Relaxed structures: P-3m1 Mg3Sb2(10-11) on I-42d CuInSe2(110)

4 cells of Mg3Sb2(10-11) on 3 of CuInSe2(110), with [11-2-3] along [1-10]; the film is strained by −0.1% and −4.7% in the plane and +3.5% along its normal. The learned potential PET-MAD placed the film on the substrate, for up to three pairs of terminations. DFT then relaxed up to 6 Å on each side of the interface, with the rest of the substrate held and the rest of the film rigid, and the same atoms of each slab alone.

The interface (33 Cu, 33 In, 84 Mg, 56 Sb and 66 Se atoms), relaxed in r2SCAN+rVV10:
272
Lattice="4.7131 6.689 0 -16.5965 6.689 0 0 0 60.48" pbc="T T F"
Se -14.044 7.616 7.091
Se -6.941 7.616 7.091
Se 0.162 7.616 7.091
Se -9.491 4.078 7.258
Se -2.388 4.078 7.258
Se -11.881 10.767 7.258
Cu -4.436 3.074 7.979
In -16.115 6.515 7.963
In -9.012 6.515 7.963
In -1.908 6.515 7.963
Cu -13.929 9.763 7.979
Cu -6.826 9.763 7.979
Cu -13.288 6.815 9.2
Cu -6.184 6.815 9.2
Cu 0.919 6.815 9.2
Se -5.91 4.343 9.303
Se 1.193 4.343 9.303
Se -8.3 11.032 9.303
In -1.187 3.265 9.405
In -10.681 9.954 9.405
In -3.577 9.954 9.405
Se -1.371 0.689 9.535
Se -10.864 7.378 9.535
Se -3.761 7.378 9.535
Se -14.312 7.451 11.304
Se -7.209 7.451 11.304
Se -0.105 7.451 11.304
In -4.744 3.377 11.427
In 2.359 3.377 11.427
Cu -9.502 6.684 11.411
Cu -2.399 6.684 11.411
Cu 4.705 6.684 11.411
In -7.134 10.066 11.427
Se -9.405 4.273 11.562
Se -2.302 4.273 11.562
Se -11.795 10.962 11.562
Se -1.115 0.937 13.352
Se -10.609 7.626 13.352
Se -3.506 7.626 13.352
Cu -8.298 3.344 13.476
Cu -1.195 3.345 13.476
In -13.045 6.689 13.476
In -5.942 6.689 13.476
In 1.161 6.689 13.476
Cu -10.688 10.034 13.476
Se -6.005 4.08 13.599
Se 1.099 4.08 13.599
Se -8.395 10.769 13.599
Se -9.556 4.08 15.398
Se -2.453 4.08 15.398
Se -11.946 10.769 15.398
In 0 0 15.521
Cu -4.747 3.345 15.521
Cu 2.357 3.344 15.521
In -9.493 6.689 15.521
In -2.39 6.689 15.521
Cu -7.137 10.034 15.521
Se -14.16 7.626 15.645
Se -7.057 7.626 15.645
Se 0.046 7.626 15.645
Se -5.862 4.282 17.443
Se 1.241 4.282 17.443
Se -8.252 10.971 17.443
In -8.298 3.344 17.567
In -1.195 3.345 17.567
Cu -13.045 6.689 17.567
Cu -5.942 6.689 17.567
Cu 1.161 6.689 17.567
In -10.688 10.034 17.567
Se -1.258 0.735 17.69
Se -10.751 7.424 17.69
Se -3.648 7.424 17.69
Se -14.303 7.424 19.489
Se -7.2 7.424 19.489
Se -0.096 7.424 19.489
Cu 0 0 19.613
In -4.747 3.345 19.613
In 2.357 3.344 19.613
Cu -9.493 6.689 19.613
Cu -2.39 6.689 19.613
In -7.137 10.034 19.613
Se -9.414 4.282 19.736
Se -2.311 4.282 19.736
Se -11.804 10.971 19.736
Se -1.115 0.937 21.535
Se -10.609 7.626 21.535
Se -3.506 7.626 21.535
Cu -8.298 3.344 21.658
Cu -1.195 3.345 21.658
In -13.045 6.689 21.658
In -5.942 6.689 21.658
In 1.161 6.689 21.658
Cu -10.688 10.034 21.658
Se -6.005 4.08 21.782
Se 1.099 4.08 21.782
Se -8.395 10.769 21.782
Se -12.012 10.81 23.491
Se -9.54 4.063 23.57
Se -2.44 4.063 23.591
In -0.031 0.025 23.743
Cu -4.742 3.379 23.726
Cu 2.313 3.375 23.746
In -9.46 6.669 23.68
In -2.374 6.669 23.681
Cu -7.124 10.046 23.701
Se -7.029 7.648 23.829
Se -14.2 7.661 23.786
Se 0.034 7.665 23.802
Se -5.808 4.397 25.634
In -10.795 9.94 25.599
Se -8.378 10.918 25.562
In -8.219 3.386 25.722
In -1.086 3.373 25.733
Se 1.313 4.31 25.698
Cu -13.221 6.613 25.711
Cu 1.098 6.688 25.723
Se -10.899 7.358 25.741
Cu -5.849 6.789 25.764
Se -1.284 0.73 25.947
Se -3.517 7.486 25.913
Cu -1.588 6.764 27.143
Cu -9.227 6.647 27.198
Se -14.365 7.499 27.585
Cu -11.708 13.037 27.61
Se -9.68 4.36 27.652
Se -7.105 7.385 27.72
Se 0.361 7.954 27.703
In -7.425 9.953 27.774
Se -11.926 10.667 27.773
In -4.501 3.925 27.86
Se -1.983 4.564 27.88
In 1.93 3.445 28.267
Mg 2.278 7.573 29.671
Mg -1.434 8.405 29.705
Mg -14.375 6.361 29.817
Mg -6.599 6.984 30.242
Mg -11.195 9.887 30.202
Mg -5.377 10.753 30.164
Sb -8.334 10.571 30.438
Sb -5.223 4.426 30.582
Sb -4.054 8.321 30.689
Sb -12.355 12.487 30.695
Mg 1.623 4.213 31.12
Sb 0.066 6.593 31.142
Sb -1.225 3.056 31.253
Sb -9.187 6.446 31.338
Mg -2.643 5.674 31.414
Sb -13.34 8.453 31.5
Mg -7.704 4.122 32.003
Mg -11.875 6.154 31.996
Mg -3.797 2.447 32.186
Mg 0.59 1.193 32.261
Mg -8.165 9.824 33.326
Mg -4.05 8.172 33.486
Mg -12.296 11.674 33.455
Mg 0.086 6.5 33.852
Mg -1.062 3.218 34.245
Mg -9.32 6.583 34.238
Sb -10.751 9.442 34.33
Sb 1.719 4.315 34.381
Sb -2.59 5.924 34.383
Sb -6.626 7.685 34.375
Mg -13.393 8.279 34.532
Sb -7.862 3.869 34.847
Sb -12.028 5.537 34.791
Sb 0.438 0.62 35.024
Sb -3.75 2.286 35.038
Mg -5.268 5.067 35.018
Mg 2.517 6.733 35.766
Mg -1.632 8.405 35.766
Mg -5.781 10.077 35.766
Mg -9.931 11.749 35.766
Mg 1.613 4.014 37.146
Mg -2.536 5.686 37.146
Mg -6.685 7.358 37.146
Mg -10.834 9.031 37.146
Sb -1.01 3.461 37.923
Sb -5.159 5.133 37.923
Sb -9.308 6.806 37.923
Sb -13.457 8.478 37.923
Mg 0.441 0.743 38.25
Mg -3.708 2.416 38.25
Mg -7.857 4.088 38.25
Mg -12.006 5.76 38.25
Sb 2.458 6.382 38.57
Sb -1.692 8.054 38.57
Sb -5.841 9.726 38.57
Sb -9.99 11.399 38.57
Mg -0.167 5.83 39.349
Mg -4.316 7.503 39.349
Mg -8.466 9.175 39.349
Mg -12.615 10.847 39.349
Mg -1.071 3.111 40.728
Mg -5.22 4.784 40.728
Mg -9.369 6.456 40.728
Mg -13.518 8.128 40.728
Sb 0.455 0.887 41.506
Sb -3.694 2.559 41.506
Sb -7.843 4.231 41.506
Sb -11.992 5.903 41.506
Mg 2.47 6.53 41.832
Mg -1.679 8.202 41.832
Mg -5.828 9.874 41.832
Mg -9.977 11.547 41.832
Sb -0.227 5.479 42.152
Sb -4.376 7.152 42.152
Sb -8.525 8.824 42.152
Sb -12.674 10.496 42.152
Mg 1.298 3.256 42.931
Mg -2.852 4.928 42.931
Mg -7.001 6.6 42.931
Mg -11.15 8.272 42.931
Mg -3.755 2.209 44.31
Mg -7.904 3.881 44.31
Mg -12.053 5.553 44.31
Mg -16.202 7.226 44.31
Sb 2.484 6.673 45.088
Sb -1.665 8.345 45.088
Sb -5.814 10.018 45.088
Sb -9.963 11.69 45.088
Mg -0.214 5.627 45.415
Mg -4.363 7.3 45.415
Mg -8.512 8.972 45.415
Mg -12.661 10.644 45.415
Sb 1.238 2.905 45.734
Sb -2.911 4.577 45.734
Sb -7.06 6.249 45.734
Sb -11.209 7.922 45.734
Mg -1.387 2.353 46.513
Mg -5.536 4.026 46.513
Mg -9.685 5.698 46.513
Mg -13.834 7.37 46.513
Mg 2.423 6.323 47.893
Mg -1.726 7.996 47.893
Mg -5.875 9.668 47.893
Mg -10.024 11.34 47.893
Sb -0.2 5.771 48.67
Sb -4.349 7.443 48.67
Sb -8.498 9.115 48.67
Sb -12.648 10.787 48.67
Sb -1.429 2.011 49.302
Mg 1.274 3.136 49.308
Sb -5.578 3.683 49.302
Mg -2.875 4.808 49.308
Sb -9.728 5.355 49.302
Mg -7.024 6.481 49.308
Sb -13.877 7.028 49.302
Mg -11.173 8.153 49.308
Mg 0.649 8.116 50.105
Mg -3.5 9.789 50.105
Mg -7.65 11.461 50.105
Mg -11.799 13.133 50.105
Mg -0.236 5.41 51.47
Mg -4.386 7.082 51.47
Mg -8.535 8.754 51.47
Mg -12.684 10.427 51.47
Mg -1.424 2.232 52.239
Mg -5.573 3.904 52.239
Mg -9.722 5.577 52.239
Mg -13.871 7.249 52.239
Sb 1.294 3.202 52.378
Sb -2.855 4.875 52.378
Sb -7.005 6.547 52.378
Sb -11.154 8.219 52.378
Sb 0.671 7.852 52.962
Sb -3.478 9.524 52.962
Sb -7.627 11.196 52.962
Sb -11.776 12.868 52.962
Mg 2.187 5.608 53.427
Mg -1.962 7.28 53.427
Mg -6.111 8.953 53.427
Mg -10.26 10.625 53.427

The strained slab of P-3m1 Mg3Sb2(10-11) alone (84 Mg and 56 Sb atoms), relaxed in r2SCAN+rVV10:
140
Lattice="4.7131 6.689 0 -16.5965 6.689 0 0 0 38.4" pbc="T T F"
Mg 2.767 7.44 7.588
Mg -1.382 9.112 7.588
Mg -5.532 10.784 7.588
Mg -9.68 12.457 7.588
Sb 0.14 6.87 8.056
Sb -4.01 8.542 8.056
Sb -8.159 10.215 8.056
Sb -12.308 11.887 8.056
Sb -1.061 3.154 8.622
Sb -5.21 4.826 8.621
Sb -9.36 6.498 8.621
Sb -13.508 8.171 8.622
Mg 1.656 4.128 8.793
Mg -2.493 5.8 8.793
Mg -6.643 7.472 8.793
Mg -10.791 9.144 8.793
Mg 0.477 0.964 9.547
Mg -3.673 2.636 9.547
Mg -7.822 4.308 9.546
Mg -11.971 5.981 9.547
Mg 0.159 6.617 10.905
Mg -3.991 8.29 10.905
Mg -8.139 9.962 10.905
Mg -12.289 11.634 10.905
Mg -1.031 3.235 11.738
Sb 1.678 4.371 11.711
Mg -5.181 4.908 11.738
Sb -2.471 6.043 11.711
Mg -9.33 6.58 11.736
Sb -6.62 7.715 11.711
Mg -13.479 8.253 11.74
Sb -10.769 9.388 11.711
Sb -3.722 2.271 12.347
Sb -7.871 3.943 12.347
Sb -12.02 5.616 12.347
Sb -16.169 7.287 12.347
Mg 2.524 6.736 13.123
Mg -1.625 8.409 13.123
Mg -5.775 10.081 13.123
Mg -9.924 11.753 13.123
Mg 1.62 4.018 14.503
Mg -2.529 5.69 14.503
Mg -6.678 7.362 14.503
Mg -10.827 9.034 14.503
Sb -1.003 3.465 15.28
Sb -5.152 5.137 15.28
Sb -9.301 6.809 15.28
Sb -13.451 8.482 15.28
Mg 0.448 0.747 15.607
Mg -3.701 2.419 15.607
Mg -7.85 4.091 15.607
Mg -11.999 5.764 15.607
Sb 2.465 6.386 15.927
Sb -1.685 8.058 15.927
Sb -5.834 9.73 15.927
Sb -9.983 11.402 15.927
Mg -0.161 5.834 16.706
Mg -4.31 7.506 16.706
Mg -8.459 9.178 16.706
Mg -12.608 10.851 16.706
Mg -1.064 3.115 18.085
Mg -5.213 4.787 18.085
Mg -9.362 6.46 18.085
Mg -13.511 8.132 18.085
Sb 0.462 0.89 18.863
Sb -3.687 2.562 18.863
Sb -7.836 4.235 18.863
Sb -11.986 5.907 18.863
Mg 2.477 6.534 19.189
Mg -1.672 8.206 19.189
Mg -5.821 9.878 19.189
Mg -9.97 11.55 19.189
Sb -0.22 5.483 19.509
Sb -4.369 7.155 19.509
Sb -8.518 8.828 19.509
Sb -12.667 10.5 19.509
Mg 1.304 3.259 20.288
Mg -2.845 4.931 20.288
Mg -6.994 6.604 20.288
Mg -11.143 8.276 20.288
Mg -3.748 2.213 21.668
Mg -7.897 3.885 21.668
Mg -12.046 5.557 21.668
Mg -16.196 7.229 21.668
Sb 2.491 6.677 22.445
Sb -1.658 8.349 22.445
Sb -5.807 10.021 22.445
Sb -9.957 11.694 22.445
Mg -0.207 5.631 22.772
Mg -4.356 7.303 22.772
Mg -8.505 8.976 22.772
Mg -12.655 10.648 22.772
Sb 1.245 2.909 23.091
Sb -2.904 4.581 23.091
Sb -7.053 6.253 23.091
Sb -11.202 7.925 23.091
Mg -1.38 2.357 23.87
Mg -5.529 4.029 23.87
Mg -9.678 5.701 23.87
Mg -13.827 7.374 23.87
Mg 2.43 6.327 25.25
Mg -1.719 7.999 25.25
Mg -5.868 9.671 25.25
Mg -10.017 11.344 25.25
Sb -0.193 5.774 26.027
Sb -4.343 7.446 26.027
Sb -8.492 9.119 26.027
Sb -12.641 10.791 26.027
Sb -1.422 2.014 26.659
Mg 1.281 3.14 26.665
Sb -5.572 3.687 26.659
Mg -2.868 4.812 26.665
Sb -9.721 5.359 26.659
Mg -7.017 6.484 26.665
Sb -13.87 7.031 26.659
Mg -11.166 8.156 26.665
Mg 0.656 8.12 27.462
Mg -3.494 9.792 27.462
Mg -7.643 11.464 27.462
Mg -11.792 13.137 27.462
Mg -0.23 5.413 28.827
Mg -4.379 7.086 28.827
Mg -8.528 8.758 28.827
Mg -12.677 10.43 28.827
Mg -1.417 2.236 29.596
Mg -5.566 3.908 29.596
Mg -9.715 5.58 29.596
Mg -13.864 7.252 29.596
Sb 1.301 3.206 29.735
Sb -2.849 4.878 29.735
Sb -6.998 6.551 29.735
Sb -11.147 8.223 29.735
Sb 0.678 7.855 30.319
Sb -3.471 9.527 30.319
Sb -7.62 11.2 30.319
Sb -11.769 12.872 30.319
Mg 2.194 5.612 30.784
Mg -1.955 7.284 30.784
Mg -6.104 8.956 30.784
Mg -10.254 10.629 30.784
